Relaxed structures from a DFT study of Mo((CH3)3CN)2(C2H5)Cl adsorbed on Mo(110)

They can include metastable forms and reference structures, such as a clean host or a free molecule. Learned potentials proposed many of the starting structures, and made any amorphous part.

A slab (C10ClH23Mo101N2), relaxed in rev-vdW-DF2 with the first 50 atoms held:
137
Lattice="13.6343 0 0 -4.5448 12.8545 0 0 0 25" pbc="T T F"
Mo 0 0 6
Mo 2.727 0 6
Mo 5.454 0 6
Mo 8.181 0 6
Mo 10.907 0 6
Mo -0.909 2.571 6
Mo 1.818 2.571 6
Mo 4.545 2.571 6
Mo 7.272 2.571 6
Mo 9.998 2.571 6
Mo -1.818 5.142 6
Mo 0.909 5.142 6
Mo 3.636 5.142 6
Mo 6.363 5.142 6
Mo 9.089 5.142 6
Mo -2.727 7.713 6
Mo 0 7.713 6
Mo 2.727 7.713 6
Mo 5.454 7.713 6
Mo 8.181 7.713 6
Mo -3.636 10.284 6
Mo -0.909 10.284 6
Mo 1.818 10.284 6
Mo 4.545 10.284 6
Mo 7.272 10.284 6
Mo 0.909 1.286 8.226
Mo 3.636 1.286 8.226
Mo 6.363 1.286 8.226
Mo 9.089 1.286 8.226
Mo 11.816 1.286 8.226
Mo 0 3.856 8.226
Mo 2.727 3.856 8.226
Mo 5.454 3.856 8.226
Mo 8.181 3.856 8.226
Mo 10.907 3.856 8.226
Mo -0.909 6.427 8.226
Mo 1.818 6.427 8.226
Mo 4.545 6.427 8.226
Mo 7.272 6.427 8.226
Mo 9.999 6.427 8.226
Mo -1.818 8.998 8.226
Mo 0.909 8.998 8.226
Mo 3.636 8.998 8.226
Mo 6.363 8.998 8.226
Mo 9.089 8.998 8.226
Mo -2.727 11.569 8.226
Mo 0 11.569 8.226
Mo 2.727 11.569 8.226
Mo 5.454 11.569 8.226
Mo 8.181 11.569 8.226
Mo 0.009 0.01 10.435
Mo 4.542 2.574 10.449
Mo 10.022 2.554 10.427
Mo -1.817 5.165 10.447
Mo 5.455 7.696 10.436
Mo 3.623 12.839 10.444
Mo 2.721 0.004 10.453
Mo 5.45 0.008 10.456
Mo 1.817 2.57 10.453
Mo 7.301 2.556 10.481
Mo 12.712 2.595 10.458
Mo 0.916 5.142 10.459
Mo 3.635 5.138 10.454
Mo 6.368 5.139 10.45
Mo 9.118 5.118 10.485
Mo 0.005 7.72 10.459
Mo 2.732 7.712 10.462
Mo 8.175 7.71 10.452
Mo 10.899 7.717 10.45
Mo -0.911 10.286 10.46
Mo 1.815 10.282 10.455
Mo 4.549 10.274 10.467
Mo 7.27 10.288 10.459
Mo 9.99 10.293 10.453
Mo 6.34 12.853 10.47
Mo 0.915 1.282 12.605
Mo 3.628 1.286 12.59
Mo 6.31 1.306 12.589
Mo 11.824 1.311 12.626
Mo 0.028 3.863 12.562
Mo 2.736 3.862 12.604
Mo 5.443 3.869 12.577
Mo 8.173 3.857 12.57
Mo 1.839 6.427 12.591
Mo 4.549 6.427 12.603
Mo 7.255 6.44 12.573
Mo -0.891 6.453 12.56
Mo 9.987 6.463 12.628
Mo -1.8 9.021 12.589
Mo 0.907 8.995 12.603
Mo 3.617 8.969 12.572
Mo 6.383 8.977 12.625
Mo 9.153 8.966 12.573
Mo 8.197 11.544 12.613
Mo -2.747 11.567 12.593
Mo -0.028 11.564 12.581
Mo 2.707 11.555 12.591
Mo 5.407 11.581 12.588
Mo 9.056 1.218 12.801
Mo 10.953 3.904 12.82
Cl 6.707 10.654 14.553
H 10.475 6.828 14.744
N 8.925 1.185 14.805
Mo 10.637 2.125 14.807
N 10.832 4.048 14.833
H 2.313 12.133 14.766
H 0.487 0.939 14.952
H 6.238 1.64 15.092
H -0.914 5.931 15.241
H 8.966 5.921 15.267
H 3.875 11.462 15.424
C 9.98 6.235 15.56
C 3.031 12.137 15.625
H 0.279 2.542 15.719
C 0.058 1.47 15.835
H 12.015 0.091 15.944
C 8.055 0.715 15.898
C 12.201 1.181 15.94
C 10.851 5.033 15.928
C 6.847 1.65 16.02
H 7.166 2.691 16.185
C -1.335 5.485 16.161
H -0.699 4.631 16.436
H 9.895 6.956 16.39
H 2.455 11.741 16.477
H 0.63 1.095 16.703
H 6.185 1.339 16.844
H 11.82 1.561 16.921
H -1.286 6.241 16.96
H 9.257 4.064 17.06
H 9.704 0.026 17.154
C 8.845 0.71 17.219
C 10.294 4.401 17.214
H 9.211 1.719 17.459
H 10.908 3.542 17.526
H 10.3 5.132 18.036
H 8.204 0.38 18.051

A slab (C10ClH23Mo101N2), relaxed in rev-vdW-DF2 with the first 50 atoms held:
137
Lattice="13.6343 0 0 -4.5448 12.8545 0 0 0 25" pbc="T T F"
Mo 0 0 6
Mo 2.727 0 6
Mo 5.454 0 6
Mo 8.181 0 6
Mo 10.907 0 6
Mo -0.909 2.571 6
Mo 1.818 2.571 6
Mo 4.545 2.571 6
Mo 7.272 2.571 6
Mo 9.998 2.571 6
Mo -1.818 5.142 6
Mo 0.909 5.142 6
Mo 3.636 5.142 6
Mo 6.363 5.142 6
Mo 9.089 5.142 6
Mo -2.727 7.713 6
Mo 0 7.713 6
Mo 2.727 7.713 6
Mo 5.454 7.713 6
Mo 8.181 7.713 6
Mo -3.636 10.284 6
Mo -0.909 10.284 6
Mo 1.818 10.284 6
Mo 4.545 10.284 6
Mo 7.272 10.284 6
Mo 0.909 1.286 8.226
Mo 3.636 1.286 8.226
Mo 6.363 1.286 8.226
Mo 9.089 1.286 8.226
Mo 11.816 1.286 8.226
Mo 0 3.856 8.226
Mo 2.727 3.856 8.226
Mo 5.454 3.856 8.226
Mo 8.181 3.856 8.226
Mo 10.907 3.856 8.226
Mo -0.909 6.427 8.226
Mo 1.818 6.427 8.226
Mo 4.545 6.427 8.226
Mo 7.272 6.427 8.226
Mo 9.999 6.427 8.226
Mo -1.818 8.998 8.226
Mo 0.909 8.998 8.226
Mo 3.636 8.998 8.226
Mo 6.363 8.998 8.226
Mo 9.089 8.998 8.226
Mo -2.727 11.569 8.226
Mo 0 11.569 8.226
Mo 2.727 11.569 8.226
Mo 5.454 11.569 8.226
Mo 8.181 11.569 8.226
Mo 9.986 2.577 10.448
Mo 3.62 5.112 10.425
Mo 11.81 5.149 10.445
Mo 0.906 5.152 10.448
Mo 5.475 7.718 10.425
Mo 7.282 10.315 10.442
Mo 0.011 0.012 10.462
Mo 5.462 0.003 10.453
Mo 10.9 0.004 10.452
Mo 1.807 2.558 10.462
Mo 4.548 2.561 10.458
Mo 7.264 2.578 10.465
Mo 12.716 2.572 10.456
Mo 6.342 5.138 10.457
Mo 9.059 5.159 10.476
Mo 0.003 7.717 10.451
Mo 2.756 7.707 10.476
Mo 8.158 7.743 10.457
Mo 10.902 7.705 10.453
Mo -3.624 10.285 10.455
Mo -0.902 10.279 10.453
Mo 1.836 10.273 10.465
Mo 4.57 10.261 10.495
Mo 3.637 12.846 10.454
Mo -1.809 12.852 10.462
Mo 9.125 9.003 12.547
Mo 0.918 1.284 12.595
Mo 3.647 1.266 12.589
Mo 6.356 1.277 12.604
Mo 9.082 1.297 12.578
Mo 11.815 1.308 12.585
Mo 8.205 3.848 12.628
Mo -0.034 3.853 12.585
Mo 2.687 3.851 12.552
Mo 5.467 3.862 12.616
Mo 10.929 3.857 12.574
Mo -0.925 6.434 12.595
Mo 1.761 6.431 12.561
Mo 4.532 6.359 12.634
Mo 10.029 6.428 12.594
Mo -1.804 9.008 12.598
Mo 0.894 9.002 12.589
Mo -2.691 11.572 12.586
Mo 0.01 11.564 12.601
Mo 2.715 11.565 12.579
Mo 5.419 11.617 12.61
Mo 8.198 11.598 12.556
Mo 3.629 8.91 12.729
Mo 7.284 6.426 12.826
Mo 6.403 9.095 12.783
C 4.496 5.145 14.583
H 2.59 3.971 14.739
H 5.135 4.194 14.658
H 9.007 4.192 14.771
N 7.293 6.361 14.807
Mo 5.71 7.541 14.776
N 6.468 9.327 14.755
H 8.145 11.639 14.844
H 5.759 11.987 14.872
C 3.153 4.804 15.239
H 9.975 6.41 15.234
H 2.478 5.674 15.284
Cl 3.464 8.479 15.29
H 7.377 3.713 15.424
H 5.077 5.689 15.403
H 8.901 10.159 15.541
C 8.302 4.271 15.636
C 8.118 10.916 15.693
C 6.732 10.281 15.842
H 4.643 10.947 15.842
C 5.654 11.373 15.799
C 8.015 5.746 15.935
C 9.336 6.502 16.135
H 3.279 4.422 16.271
H 9.159 7.574 16.305
H 8.819 3.778 16.475
H 8.372 11.519 16.581
H 5.784 12.087 16.628
H 9.903 6.092 16.985
H 6.279 5.168 17.139
C 7.168 5.813 17.22
C 6.662 9.562 17.2
H 7.484 8.839 17.295
H 5.698 9.041 17.316
H 6.839 6.84 17.433
H 6.751 10.285 18.024
H 7.753 5.466 18.085

A slab (C10ClH23Mo101N2), relaxed in rev-vdW-DF2 with the first 50 atoms held:
137
Lattice="13.6343 0 0 -4.5448 12.8545 0 0 0 25" pbc="T T F"
Mo 0 0 6
Mo 2.727 0 6
Mo 5.454 0 6
Mo 8.181 0 6
Mo 10.907 0 6
Mo -0.909 2.571 6
Mo 1.818 2.571 6
Mo 4.545 2.571 6
Mo 7.272 2.571 6
Mo 9.998 2.571 6
Mo -1.818 5.142 6
Mo 0.909 5.142 6
Mo 3.636 5.142 6
Mo 6.363 5.142 6
Mo 9.089 5.142 6
Mo -2.727 7.713 6
Mo 0 7.713 6
Mo 2.727 7.713 6
Mo 5.454 7.713 6
Mo 8.181 7.713 6
Mo -3.636 10.284 6
Mo -0.909 10.284 6
Mo 1.818 10.284 6
Mo 4.545 10.284 6
Mo 7.272 10.284 6
Mo 0.909 1.286 8.226
Mo 3.636 1.286 8.226
Mo 6.363 1.286 8.226
Mo 9.089 1.286 8.226
Mo 11.816 1.286 8.226
Mo 0 3.856 8.226
Mo 2.727 3.856 8.226
Mo 5.454 3.856 8.226
Mo 8.181 3.856 8.226
Mo 10.907 3.856 8.226
Mo -0.909 6.427 8.226
Mo 1.818 6.427 8.226
Mo 4.545 6.427 8.226
Mo 7.272 6.427 8.226
Mo 9.999 6.427 8.226
Mo -1.818 8.998 8.226
Mo 0.909 8.998 8.226
Mo 3.636 8.998 8.226
Mo 6.363 8.998 8.226
Mo 9.089 8.998 8.226
Mo -2.727 11.569 8.226
Mo 0 11.569 8.226
Mo 2.727 11.569 8.226
Mo 5.454 11.569 8.226
Mo 8.181 11.569 8.226
Mo 2.724 0.004 10.444
Mo 4.547 2.572 10.447
Mo 6.367 5.139 10.441
Mo 9.085 5.148 10.448
Mo 2.709 7.702 10.439
Mo 8.181 7.716 10.438
Mo 3.662 12.833 10.445
Mo 10.884 0.027 10.475
Mo 7.301 2.55 10.484
Mo -0.907 2.566 10.461
Mo 1.816 2.569 10.456
Mo 9.996 2.594 10.451
Mo -1.81 5.148 10.459
Mo 0.91 5.138 10.461
Mo 3.638 5.146 10.451
Mo -2.726 7.713 10.458
Mo -0.002 7.712 10.461
Mo 5.452 7.72 10.453
Mo -0.911 10.291 10.456
Mo 1.811 10.269 10.453
Mo 4.524 10.282 10.465
Mo 7.267 10.286 10.459
Mo 9.992 10.288 10.451
Mo 0.938 12.841 10.477
Mo 9.082 12.851 10.455
Mo 0.923 1.297 12.595
Mo 3.617 1.297 12.583
Mo 6.336 1.297 12.568
Mo 11.84 1.294 12.57
Mo 0.014 3.86 12.6
Mo 2.719 3.853 12.607
Mo 5.429 3.85 12.568
Mo 8.158 3.918 12.622
Mo 10.93 3.888 12.556
Mo -0.901 6.424 12.602
Mo 1.813 6.408 12.582
Mo 4.537 6.403 12.566
Mo 7.267 6.443 12.573
Mo 10.008 6.456 12.576
Mo 6.44 8.944 12.609
Mo -1.839 9 12.585
Mo 0.9 8.996 12.593
Mo 3.616 8.998 12.584
Mo 9.098 9.005 12.598
Mo -2.723 11.573 12.593
Mo -0.054 11.587 12.587
Mo 8.205 11.576 12.604
Mo 5.419 11.578 12.694
Mo 9.13 1.346 12.837
Mo 2.654 11.546 12.808
H 8.762 4.351 14.645
Cl 5.078 9.578 14.582
N 8.919 1.56 14.838
H 0.601 9.603 14.843
N 2.585 11.593 14.794
Mo 4.351 12.492 14.856
H 7.131 3.551 15.022
H 7.786 11.533 15.043
H -0.1 11.95 15.154
H 12.25 0.437 15.371
H 10.852 3.337 15.387
C 8.131 3.816 15.409
H 2.181 8.994 15.489
C 1.324 9.652 15.692
C 7.497 12.297 15.803
C 8.874 2.576 15.906
C 1.766 11.104 15.922
C 0.53 11.999 16.066
H 5.361 0.198 16.207
H 7.995 4.572 16.198
C 6.035 12.132 16.193
C 10.314 2.963 16.277
H 0.778 9.265 16.567
H 5.868 11.126 16.618
H 8.194 12.155 16.649
H 10.872 2.101 16.666
H 7.109 1.731 16.863
H -0.094 11.678 16.913
H 10.315 3.758 17.04
H 5.789 12.848 17.005
C 8.131 2.036 17.137
H 3.472 10.483 17.141
C 2.599 11.149 17.215
H 2.946 12.173 17.422
H 8.654 1.175 17.575
H 8.062 2.815 17.911
H 1.996 10.825 18.076

A slab (C10ClH23Mo101N2), relaxed in rev-vdW-DF2 with the first 50 atoms held:
137
Lattice="13.6343 0 0 -4.5448 12.8545 0 0 0 25" pbc="T T F"
Mo 0 0 6
Mo 2.727 0 6
Mo 5.454 0 6
Mo 8.181 0 6
Mo 10.907 0 6
Mo -0.909 2.571 6
Mo 1.818 2.571 6
Mo 4.545 2.571 6
Mo 7.272 2.571 6
Mo 9.998 2.571 6
Mo -1.818 5.142 6
Mo 0.909 5.142 6
Mo 3.636 5.142 6
Mo 6.363 5.142 6
Mo 9.089 5.142 6
Mo -2.727 7.713 6
Mo 0 7.713 6
Mo 2.727 7.713 6
Mo 5.454 7.713 6
Mo 8.181 7.713 6
Mo -3.636 10.284 6
Mo -0.909 10.284 6
Mo 1.818 10.284 6
Mo 4.545 10.284 6
Mo 7.272 10.284 6
Mo 0.909 1.286 8.226
Mo 3.636 1.286 8.226
Mo 6.363 1.286 8.226
Mo 9.089 1.286 8.226
Mo 11.816 1.286 8.226
Mo 0 3.856 8.226
Mo 2.727 3.856 8.226
Mo 5.454 3.856 8.226
Mo 8.181 3.856 8.226
Mo 10.907 3.856 8.226
Mo -0.909 6.427 8.226
Mo 1.818 6.427 8.226
Mo 4.545 6.427 8.226
Mo 7.272 6.427 8.226
Mo 9.999 6.427 8.226
Mo -1.818 8.998 8.226
Mo 0.909 8.998 8.226
Mo 3.636 8.998 8.226
Mo 6.363 8.998 8.226
Mo 9.089 8.998 8.226
Mo -2.727 11.569 8.226
Mo 0 11.569 8.226
Mo 2.727 11.569 8.226
Mo 5.454 11.569 8.226
Mo 8.181 11.569 8.226
Mo 10.904 0.001 10.442
Mo 1.814 2.57 10.444
Mo 12.721 2.572 10.444
Mo 0.912 5.139 10.444
Mo 9.082 5.115 10.448
Mo 0.014 7.708 10.436
Mo 10.866 7.678 10.406
Mo 2.748 0.006 10.469
Mo 5.452 0.003 10.456
Mo 4.547 2.585 10.459
Mo 7.271 2.566 10.462
Mo 9.999 2.569 10.453
Mo 3.638 5.15 10.455
Mo 6.363 5.143 10.468
Mo 11.816 5.138 10.454
Mo 2.73 7.719 10.455
Mo 5.459 7.722 10.454
Mo 8.184 7.699 10.456
Mo -3.636 10.282 10.508
Mo -0.914 10.317 10.454
Mo 1.804 10.286 10.47
Mo 4.545 10.287 10.452
Mo 7.301 10.269 10.484
Mo -4.534 12.84 10.48
Mo 3.63 12.847 10.452
Mo -1.805 8.906 12.491
Mo 0.867 1.341 12.588
Mo 3.631 1.335 12.584
Mo 6.381 1.272 12.561
Mo 9.097 1.281 12.593
Mo 11.798 1.297 12.582
Mo 8.175 3.845 12.591
Mo 10.901 3.849 12.598
Mo 0.004 3.851 12.6
Mo 2.724 3.888 12.581
Mo 5.476 3.879 12.59
Mo -0.859 6.383 12.598
Mo 1.834 6.427 12.595
Mo 4.543 6.438 12.595
Mo 10.045 6.415 12.604
Mo 7.276 6.451 12.571
Mo 0.929 8.96 12.619
Mo 3.637 9.005 12.593
Mo 6.364 8.987 12.588
Mo 2.693 11.568 12.594
Mo 5.453 11.571 12.571
Mo 8.168 11.596 12.638
Mo -0.059 11.495 12.733
Mo 9.068 9.045 12.829
Mo -2.759 11.703 12.813
N 9.365 10.716 14.248
N -1.093 11.552 14.546
H 4.419 1.346 14.598
Mo -2.166 9.86 14.617
Cl 9.835 7.66 14.833
H -0.846 6.701 14.963
H 6.649 11.262 14.975
H 2.664 1.252 15.149
H 1.459 12.412 15.071
H 12.701 0.235 15.241
H 0.432 8.955 15.197
C 3.709 1.019 15.41
H 7.098 9.579 15.396
C 8.736 11.021 15.617
H 0.765 0.051 15.686
C -0.554 8.764 15.684
C 7.25 10.638 15.663
C -0.635 12.389 15.717
C -0.705 7.264 15.919
C 8.844 12.528 15.894
C 0.863 12.118 15.954
H 1.047 11.054 16.153
H 3.997 1.656 16.262
H 0.185 6.82 16.397
H -1.584 7.02 16.535
H 9.072 9.162 16.734
H -0.469 9.267 16.669
H -3.131 10.232 16.73
H 6.857 10.803 16.68
C 9.398 10.208 16.75
H 1.217 12.706 16.815
H 8.58 12.751 16.94
C -1.364 12.08 17.033
H -2.434 12.3 16.978
H -1.222 11.035 17.337
H 9.116 10.637 17.724
H -0.938 12.711 17.828

A slab (C10ClH23Mo101N2), relaxed in rev-vdW-DF2 with the first 50 atoms held:
137
Lattice="13.6343 0 0 -4.5448 12.8545 0 0 0 25" pbc="T T F"
Mo 0 0 6
Mo 2.727 0 6
Mo 5.454 0 6
Mo 8.181 0 6
Mo 10.907 0 6
Mo -0.909 2.571 6
Mo 1.818 2.571 6
Mo 4.545 2.571 6
Mo 7.272 2.571 6
Mo 9.998 2.571 6
Mo -1.818 5.142 6
Mo 0.909 5.142 6
Mo 3.636 5.142 6
Mo 6.363 5.142 6
Mo 9.089 5.142 6
Mo -2.727 7.713 6
Mo 0 7.713 6
Mo 2.727 7.713 6
Mo 5.454 7.713 6
Mo 8.181 7.713 6
Mo -3.636 10.284 6
Mo -0.909 10.284 6
Mo 1.818 10.284 6
Mo 4.545 10.284 6
Mo 7.272 10.284 6
Mo 0.909 1.286 8.226
Mo 3.636 1.286 8.226
Mo 6.363 1.286 8.226
Mo 9.089 1.286 8.226
Mo 11.816 1.286 8.226
Mo 0 3.856 8.226
Mo 2.727 3.856 8.226
Mo 5.454 3.856 8.226
Mo 8.181 3.856 8.226
Mo 10.907 3.856 8.226
Mo -0.909 6.427 8.226
Mo 1.818 6.427 8.226
Mo 4.545 6.427 8.226
Mo 7.272 6.427 8.226
Mo 9.999 6.427 8.226
Mo -1.818 8.998 8.226
Mo 0.909 8.998 8.226
Mo 3.636 8.998 8.226
Mo 6.363 8.998 8.226
Mo 9.089 8.998 8.226
Mo -2.727 11.569 8.226
Mo 0 11.569 8.226
Mo 2.727 11.569 8.226
Mo 5.454 11.569 8.226
Mo 8.181 11.569 8.226
Mo 8.18 0.02 10.443
Mo -0.903 2.573 10.448
Mo 6.376 5.149 10.427
Mo 0.906 5.152 10.432
Mo 0.001 7.701 10.43
Mo -0.929 10.263 10.436
Mo 6.367 12.848 10.443
Mo 1.83 2.562 10.465
Mo 4.561 2.558 10.51
Mo 7.273 2.596 10.45
Mo 10.014 2.567 10.454
Mo -1.819 5.143 10.457
Mo 3.647 5.13 10.463
Mo 9.094 5.144 10.465
Mo 2.724 7.713 10.454
Mo 5.453 7.71 10.451
Mo 8.182 7.718 10.458
Mo 10.897 7.706 10.459
Mo 1.809 10.287 10.485
Mo 4.536 10.289 10.464
Mo 7.272 10.286 10.452
Mo 9.986 10.291 10.451
Mo -1.812 12.834 10.455
Mo 0.91 12.847 10.49
Mo -4.533 12.85 10.453
Mo 8.173 3.864 12.55
Mo -1.849 8.96 12.524
Mo 0.905 1.304 12.575
Mo 9.164 1.267 12.55
Mo 11.836 1.279 12.593
Mo -0.011 3.862 12.582
Mo 2.653 3.902 12.635
Mo 10.923 3.858 12.598
Mo -0.898 6.426 12.577
Mo 4.563 6.427 12.572
Mo 7.264 6.409 12.594
Mo 9.987 6.406 12.599
Mo 1.817 6.454 12.567
Mo 0.936 9.02 12.631
Mo 3.721 8.951 12.615
Mo 6.383 8.992 12.595
Mo 9.073 8.994 12.597
Mo -0.074 11.508 12.635
Mo 5.449 11.546 12.589
Mo 8.185 11.564 12.599
Mo 5.425 3.846 12.683
Mo 2.741 11.519 12.715
Mo -2.751 11.645 12.651
Mo 3.724 1.342 12.761
Mo 6.454 1.259 12.75
N 3.944 3.067 14.013
N 1.372 10.709 14.176
H 7.582 1.863 14.307
Mo 0.829 12.725 14.639
H 3.214 8.746 14.912
Cl -1.573 11.615 14.921
H 0.827 8.059 15.012
C 7.133 1.132 15.108
H 4.261 12.563 15.24
H 2.429 4.925 15.329
H 1.648 3.329 15.523
C 3.839 3.266 15.491
C 1.576 10.049 15.542
H 3.747 10.374 15.486
H 4.887 5.172 15.557
H -0.425 9.171 15.642
C 3.025 9.563 15.648
H 5.968 3.773 15.688
C 0.626 8.867 15.744
C 8.377 0.554 15.806
H 3.03 1.274 15.844
H 6.705 1.9 15.78
C 2.504 3.947 15.837
H 9.174 1.313 15.906
C 4.983 4.162 15.987
H 4.832 1.403 16.093
C 3.845 1.913 16.206
H 1.829 12.036 16.516
H 3.209 9.112 16.637
H 0.773 8.435 16.749
C 1.309 11.063 16.677
H 8.144 0.2 16.823
H 2.432 4.121 16.922
H 0.235 11.212 16.858
H 4.959 4.25 17.085
H 3.737 2.036 17.296
H 1.748 10.696 17.619
